Relaxed structures: Fm-3m Cu(111) on P-3m1 BaMg2As2(0001)

3 cells of Cu(111) on 1 of BaMg2As2(0001), with [11-2] along [11-20]; the film is strained by +2.2% and +2.2% in the plane and −1.5% along its normal. The learned potential PET-MAD placed the film on the substrate, for up to three pairs of terminations. DFT then relaxed up to 6 Å on each side of the interface, with the rest of the substrate held and the rest of the film rigid, and the same atoms of each slab alone.

The interface (As6Ba3Cu18Mg6), relaxed in r2SCAN+rVV10:
33
Lattice="4.468 0 0 -2.234 3.8694 0 0 0 46.08" pbc="T T F"
Mg 2.23 1.292 6.566
As -0.003 2.58 7.143
Ba 0.002 0.005 9.34
As 2.234 1.29 11.446
Mg 0 2.58 12.245
Mg 2.234 1.29 14.142
As 0 2.58 14.94
Ba 0 0 17.057
As 2.234 1.29 19.175
Mg 0 2.58 19.973
Mg 2.234 1.29 21.871
As 0 2.58 22.669
Ba 2.234 3.867 24.753
As 2.225 1.287 26.943
Mg -0.007 2.577 27.453
Cu 2.964 0.05 29.544
Cu 2.903 2.566 29.539
Cu 0.753 1.256 29.552
Cu -0.032 2.572 31.504
Cu 2.201 3.86 31.54
Cu 2.205 1.283 31.591
Cu 3.701 1.278 33.561
Cu 1.444 2.574 33.561
Cu -0.781 3.843 33.562
Cu 0.706 1.269 35.579
Cu 2.94 2.559 35.579
Cu 0.706 3.849 35.579
Cu 2.193 1.263 37.584
Cu -0.041 2.553 37.584
Cu 2.193 3.843 37.584
Cu 3.683 1.264 39.578
Cu 1.449 2.554 39.578
Cu -0.785 3.844 39.578

The strained slab of Fm-3m Cu(111) alone (Cu18), relaxed in r2SCAN+rVV10:
18
Lattice="4.468 0 0 -2.234 3.8694 0 0 0 23.04" pbc="T T F"
Cu 0.71 1.275 6.52
Cu 2.945 2.565 6.52
Cu 0.71 3.855 6.52
Cu 2.2 1.274 8.513
Cu -0.034 2.564 8.513
Cu 2.2 3.854 8.513
Cu 3.69 1.274 10.516
Cu 1.456 2.564 10.516
Cu -0.778 3.854 10.516
Cu 0.714 1.275 12.521
Cu 2.948 2.565 12.521
Cu 0.714 3.855 12.521
Cu 2.2 1.269 14.526
Cu -0.034 2.559 14.526
Cu 2.2 3.849 14.526
Cu 3.69 1.27 16.52
Cu 1.456 2.56 16.52
Cu -0.778 3.85 16.52
